Relaxed surfaces of Na3OBr (Pm-3m)

Miller indices refer to the conventional cell with roughly a = 4.5 Å. A slab's termination, or an adsorbate's site, needn't be the most stable one. Unless it was free, the lattice is the bulk crystal's, which may come from another functional.

A (100) slab (3 Br, 9 Na and 3 O atoms), relaxed in r2SCAN with the first 5 atoms held:
15
Lattice="4.5365 0 0 0 4.5365 0 0 0 26.1613" pbc="T T F"
O 0 0 11.947
Na 2.268 0 11.947
Na 0 2.268 11.947
Na 0 0 14.215
Br 2.268 2.268 14.215
O 0 0 7.444
Na 2.268 0 7.377
Na 0 2.268 7.377
Br 2.268 2.268 9.648
Na 0 0 9.684
O 0 0 16.483
Na 2.268 0 16.486
Na 0 2.268 16.486
Na 0 0 18.704
Br 2.268 2.268 18.747

A (100) slab (6 Br, 18 Na and 6 O atoms), relaxed in r2SCAN:
30
Lattice="4.5365 0 0 0 9.073 0 0 0 28.4295" pbc="T T F"
Br 2.268 7.128 7.38
Na 0 8.781 7.461
Na 2.268 4.639 9.344
Na 0 6.724 9.527
O 0 0.067 9.628
O 0 4.505 9.726
Na 2.268 8.982 9.785
Na 0 2.315 9.877
Na 0 4.615 11.94
Br 2.268 6.853 11.924
Br 2.268 2.186 11.967
Na 0 9.013 11.954
Na 0 2.263 14.16
O 0 4.53 14.205
Na 2.268 4.525 14.202
O 0 9.067 14.224
Na 2.268 9.061 14.227
Na 0 6.799 14.27
Na 0 0.079 16.49
Br 2.268 2.316 16.506
Na 0 4.477 16.475
Br 2.268 6.723 16.462
Na 2.268 4.446 18.645
Na 0 6.852 18.553
O 0 9.042 18.703
O 0 4.603 18.801
Na 0 2.187 18.903
Na 2.268 0.103 19.086
Br 2.268 2.592 21.05
Na 0 4.245 20.968

A (110) slab (5 Br, 15 Na and 5 O atoms), relaxed in r2SCAN:
25
Lattice="4.5365 0 0 0 6.4156 0 0 0 30.859" pbc="T T F"
Na 0 5.044 7.862
Br 2.268 6.411 8.871
Na 2.268 3.001 8.951
O 0 3.281 9.077
Na 0 1.469 10.418
Na 0 4.643 10.831
O 0 0.015 12.197
Na 2.268 0.043 12.209
Br 2.268 3.201 12.265
Na 0 1.669 13.774
Na 0 4.88 13.873
Br 2.268 0.029 15.429
O 0 3.238 15.429
Na 2.268 3.207 15.429
Na 0 4.88 16.986
Na 0 1.669 17.085
Br 2.268 3.201 18.594
O 0 0.015 18.662
Na 2.268 0.043 18.65
Na 0 4.643 20.028
Na 0 1.469 20.441
O 0 3.281 21.782
Na 2.268 3.001 21.907
Br 2.268 6.411 21.988
Na 0 5.044 22.997

A (310) slab (16 Br, 48 Na and 16 O atoms), relaxed in r2SCAN:
80
Lattice="9.073 0 0 0 14.3457 0 0 0 26.2966" pbc="T T F"
Na 0 7.701 7.597
Na 0 0.204 7.666
Na 2.376 5.676 7.922
Na 6.697 5.676 7.922
O 0 5.642 8.135
Br 2.168 12.778 8.143
Br 6.905 12.778 8.143
O 4.537 5.461 8.236
Na 4.537 10.685 8.82
Na 0 3.571 8.909
Na 4.537 3.454 8.991
Na 0 10.981 8.95
Br 2.137 8.758 9.259
Br 6.936 8.758 9.259
O 0 1.394 9.513
Na 2.321 1.291 9.654
Na 6.752 1.291 9.654
O 4.537 1.402 9.755
Na 4.537 13.551 9.882
Na 4.537 6.598 10.096
Na 0 6.273 10.305
Na 0 13.663 10.548
O 4.537 11.481 10.899
Na 2.271 11.507 10.999
Na 6.802 11.507 10.999
Br 2.182 4.22 11.077
Br 6.891 4.22 11.077
O 0 11.485 11.097
Na 0 9.279 11.578
Na 0 2.218 11.757
Na 4.537 9.378 11.751
Na 4.537 2.029 11.853
O 4.537 7.196 12.31
Na 2.272 7.123 12.371
Na 6.801 7.123 12.371
O 0 7.163 12.36
Br 2.198 0.004 12.506
Br 6.875 0.004 12.506
Na 4.537 5 13.013
Na 4.537 12.367 13.004
Na 0 5.042 13.283
Na 0 12.021 13.293
Br 2.338 10.038 13.79
Br 6.735 10.038 13.79
Na 2.264 2.919 13.926
O 4.537 2.879 13.936
Na 6.809 2.919 13.926
O 0 2.846 13.987
Na 0 8.013 14.443
Na 0 0.664 14.546
Na 4.537 7.824 14.539
Na 4.537 0.763 14.718
Br 2.355 5.822 15.219
Br 6.718 5.822 15.219
O 4.537 12.903 15.2
Na 2.265 12.881 15.298
Na 6.808 12.881 15.298
O 0 12.907 15.398
Na 4.537 10.725 15.748
Na 4.537 3.769 15.992
Na 0 3.444 16.201
Na 0 10.837 16.414
O 0 8.64 16.541
Na 2.215 8.751 16.643
Na 6.858 8.751 16.643
O 4.537 8.648 16.784
Br 2.4 1.284 17.037
Br 6.673 1.284 17.037
Na 0 6.588 17.306
Na 4.537 13.406 17.346
Na 4.537 6.471 17.388
Na 0 13.703 17.476
O 0 4.581 18.06
O 4.537 4.4 18.162
Br 2.369 11.61 18.154
Br 6.704 11.61 18.154
Na 2.16 4.366 18.375
Na 6.913 4.366 18.375
Na 4.537 9.838 18.631
Na 4.537 2.341 18.7

A (210) slab (12 Br, 36 Na and 12 O atoms), relaxed in r2SCAN:
60
Lattice="9.073 0 0 0 10.1439 0 0 0 26.9927" pbc="T T F"
Br 2.285 2.758 7.536
Na 0.083 8.018 7.565
Na 2.402 5.825 8.01
Na 6.709 6.12 8.207
O 9.063 6.104 8.449
Na 4.327 0.884 8.538
Na 0.199 1.147 8.533
O 4.556 5.931 8.55
Br 6.964 9.573 8.656
Na 4.438 3.983 9.419
Na 0.127 4.115 9.378
Br 2.131 9.205 9.361
Na 4.416 7.184 10.294
O 4.554 1.98 10.475
Na 6.804 2.035 10.547
Na 2.262 2.095 10.539
O 9.047 2.1 10.485
Na 0.065 6.986 10.494
Na 0 0.018 11.463
Na 4.499 0.037 11.578
Br 2.231 5.025 11.571
Br 6.837 5.024 11.589
O 4.529 8.119 12.39
O 9.048 8.123 12.448
Na 4.547 3.075 12.495
Na 9.049 3.15 12.491
Na 6.787 8.021 12.474
Na 2.252 8.081 12.457
Na 4.52 6.062 13.401
Br 2.256 1.027 13.492
Br 6.793 1.002 13.5
Na 9.056 6.11 13.592
O 4.511 4.05 14.545
Na 6.789 4.092 14.535
Na 2.251 4.151 14.518
Na 4.512 9.023 14.501
Na 0.011 9.098 14.498
O 9.065 4.054 14.602
Na 9.035 1.992 15.415
Br 2.301 7.148 15.404
Br 6.767 7.148 15.422
Na 4.536 2.011 15.53
Na 2.268 10.138 16.446
O 0.018 0.049 16.518
Na 4.601 5.187 16.499
O 4.51 10.073 16.508
Na 6.798 10.078 16.454
Na 8.952 4.989 16.699
Br 6.668 2.968 17.632
Na 4.664 8.058 17.615
Na 8.974 8.189 17.573
Br 2.428 2.6 18.337
O 0.02 6.242 18.443
Na 4.736 0.882 18.46
Na 8.864 1.144 18.455
O 4.527 6.069 18.544
Na 2.173 6.053 18.786
Na 6.939 6.348 18.983
Na 4.62 4.155 19.428
Br 6.822 9.414 19.457
